Relaxed crystal structures

NiGeWO6 (P3c1), relaxed in r2SCAN+U:
{"group": "P3c1", "cell": {"a": 4.966, "c": 9.574}, "sites": [["Ni", "2a", 0, 0, 0], ["Ge", "2b", "1/3", "2/3", 0.1967], ["W", "2c", "2/3", "1/3", 0.232], ["O", "6d", 0.0115, 0.3666, 0.3195], ["O", "6d", 0.3558, 0.0016, 0.6028]]}

NiGeWO6 (P42nm), relaxed in r2SCAN+U:
{"group": "P4_2nm", "cell": {"a": 4.583, "c": 8.805}, "sites": [["Ni", "2a", 0, 0, 0], ["Ge", "2a", 0, 0, 0.3303], ["W", "2a", 0, 0, 0.6707], ["O", "4c", 0.3154, 0.3154, 0.9967], ["O", "4c", 0.2907, 0.2907, 0.3185], ["O", "4c", 0.2988, 0.2988, 0.6768]]}

NiGeWO6 (P321), relaxed in r2SCAN+U:
{"group": "P321", "cell": {"a": 8.407, "c": 4.361}, "sites": [["Ni", "1a", 0, 0, 0], ["Ni", "2d", "1/3", "2/3", 0.4992], ["W", "3e", 0.3492, 0, 0], ["Ge", "3f", 0.6875, 0, 0.5], ["O", "6g", 0.2364, 0.114, 0.2435], ["O", "6g", 0.5562, 0.0968, 0.2571], ["O", "6g", 0.4313, 0.2139, 0.7401]]}

NiGeWO6 (Pbcn), relaxed in r2SCAN+U:
{"group": "Pbcn", "cell": {"a": 4.498, "b": 16.782, "c": 4.857}, "sites": [["Ni", "4c", 0, 0.0551, 0.25], ["W", "4c", 0, 0.3903, 0.25], ["Ge", "4c", 0, 0.7234, 0.25], ["O", "8d", 0.2874, 0.1361, 0.4273], ["O", "8d", 0.2606, 0.4586, 0.4013], ["O", "8d", 0.2625, 0.7928, 0.4247]]}

NiGeWO6 (P-421m), relaxed in r2SCAN+U:
{"group": "P-42_1m", "cell": {"a": 4.529, "c": 8.998}, "sites": [["Ni", "2c", 0, 0.5, 0.0907], ["Ge", "2c", 0, 0.5, 0.4209], ["W", "2c", 0, 0.5, 0.7594], ["O", "4e", 0.3007, 0.8007, 0.0991], ["O", "4e", 0.3041, 0.8041, 0.4216], ["O", "4e", 0.2999, 0.7999, 0.732]]}

NiGeWO6 (P2/c), relaxed in r2SCAN+U:
{"group": "P2/c", "cell": {"a": 4.479, "b": 33.596, "c": 4.86, "beta": 89.61}, "sites": [["W", "2e", 0, 0.0308, 0.25], ["Ni", "2f", 0.5, 0.9408, 0.25], ["Ni", "2f", 0.5, 0.1131, 0.25], ["W", "2e", 0, 0.8585, 0.25], ["W", "2e", 0, 0.203, 0.25], ["Ni", "2f", 0.5, 0.7687, 0.25], ["Ni", "2f", 0.5, 0.2856, 0.25], ["W", "2e", 0, 0.6866, 0.25], ["Ge", "2e", 0, 0.37, 0.25], ["Ge", "2f", 0.5, 0.6025, 0.25], ["Ge", "2f", 0.5, 0.447, 0.25], ["Ge", "2e", 0, 0.5248, 0.25], ["O", "4g", 0.2574, 0.0649, 0.4051], ["O", "4g", 0.2252, 0.0182, 0.9298], ["O", "4g", 0.2253, 0.1541, 0.43], ["O", "4g", 0.2574, 0.1074, 0.9052], ["O", "4g", 0.2572, 0.2373, 0.4042], ["O", "4g", 0.2249, 0.1904, 0.9299], ["O", "4g", 0.2143, 0.3265, 0.4265], ["O", "4g", 0.2605, 0.2793, 0.9027], ["O", "4g", 0.2708, 0.4046, 0.4214], ["O", "4g", 0.2355, 0.3622, 0.9232], ["O", "4g", 0.2273, 0.4823, 0.4201], ["O", "4g", 0.273, 0.44, 0.9209]]}

NiGeWO6 (P1), relaxed in r2SCAN+U:
{"group": "P1", "cell": {"a": 5.167, "b": 5.185, "c": 4.967, "alpha": 100.13, "beta": 67.7, "gamma": 120.37}, "sites": [["Ni", "1a", 0.333, 0.667, 0], ["W", "1a", 0.6945, 0.3553, 0.9381], ["Ge", "1a", 0.884, -0.0058, 0.3354], ["O", "1a", 0.2603, 0.0145, 0.2182], ["O", "1a", 0.9012, 0.2959, 0.202], ["O", "1a", 0.6123, 0.6566, 0.2197], ["O", "1a", 0.729, 0.0103, 0.7222], ["O", "1a", 0.0849, 0.6254, 0.7507], ["O", "1a", 0.4761, 0.3771, 0.7555]]}

NiGeWO6 (Pnc2), relaxed in r2SCAN+U:
{"group": "Pnc2", "cell": {"a": 4.922, "b": 4.469, "c": 16.55}, "sites": [["Ni", "2a", 0, 0, 0.057], ["Ge", "2b", 0.5, 0, 0.618], ["W", "2a", 0, 0, 0.7218], ["Ni", "2b", 0.5, 0, 0.285], ["Ge", "2a", 0, 0, 0.3869], ["W", "2b", 0.5, 0, 0.9551], ["O", "4c", 0.1845, 0.2806, 0.134], ["O", "4c", 0.1763, 0.2588, 0.458], ["O", "4c", 0.1426, 0.2681, 0.7992], ["O", "4c", 0.3222, 0.7239, 0.2053], ["O", "4c", 0.3522, 0.7413, 0.5415], ["O", "4c", 0.3237, 0.7369, 0.8807]]}

NiGeWO6 (Pbcn), relaxed in r2SCAN+U:
{"group": "Pbcn", "cell": {"a": 4.414, "b": 17.556, "c": 4.667}, "sites": [["Ni", "4c", 0, 0.0435, 0.25], ["W", "4c", 0, 0.3832, 0.25], ["Ge", "4c", 0, 0.2101, 0.25], ["O", "8d", 0.2249, 0.1318, 0.4297], ["O", "8d", 0.2424, 0.4531, 0.4137], ["O", "8d", 0.2132, 0.2902, 0.429]]}

NiGeWO6 (Pbcn), relaxed in r2SCAN+U:
{"group": "Pbcn", "cell": {"a": 4.435, "b": 16.854, "c": 4.898}, "sites": [["Ge", "4c", 0, 0.0457, 0.25], ["W", "4c", 0, 0.3756, 0.25], ["Ni", "4c", 0, 0.7157, 0.25], ["O", "8d", 0.2612, 0.1177, 0.4255], ["O", "8d", 0.2735, 0.4619, 0.4231], ["O", "8d", 0.2615, 0.8005, 0.4087]]}

NiGeWO6 (P21/c), relaxed in r2SCAN+U:
{"group": "P2_1/n", "cell": {"a": 5.621, "b": 4.857, "c": 13.72, "beta": 88.33}, "sites": [["Ni", "4e", 0.153, 0.256, -0.0037], ["W", "4e", 0.3373, 0.7539, 0.1567], ["Ge", "4e", 0.6959, 0.2608, 0.1667], ["O", "4e", 0.4101, 0.4341, 0.0943], ["O", "4e", 0.6118, 0.9414, 0.1014], ["O", "4e", 0.131, 0.906, 0.0788], ["O", "4e", 0.8966, 0.4115, 0.0838], ["O", "4e", 0.1342, 0.5898, 0.2546], ["O", "4e", 0.8765, 0.0724, 0.2555]]}
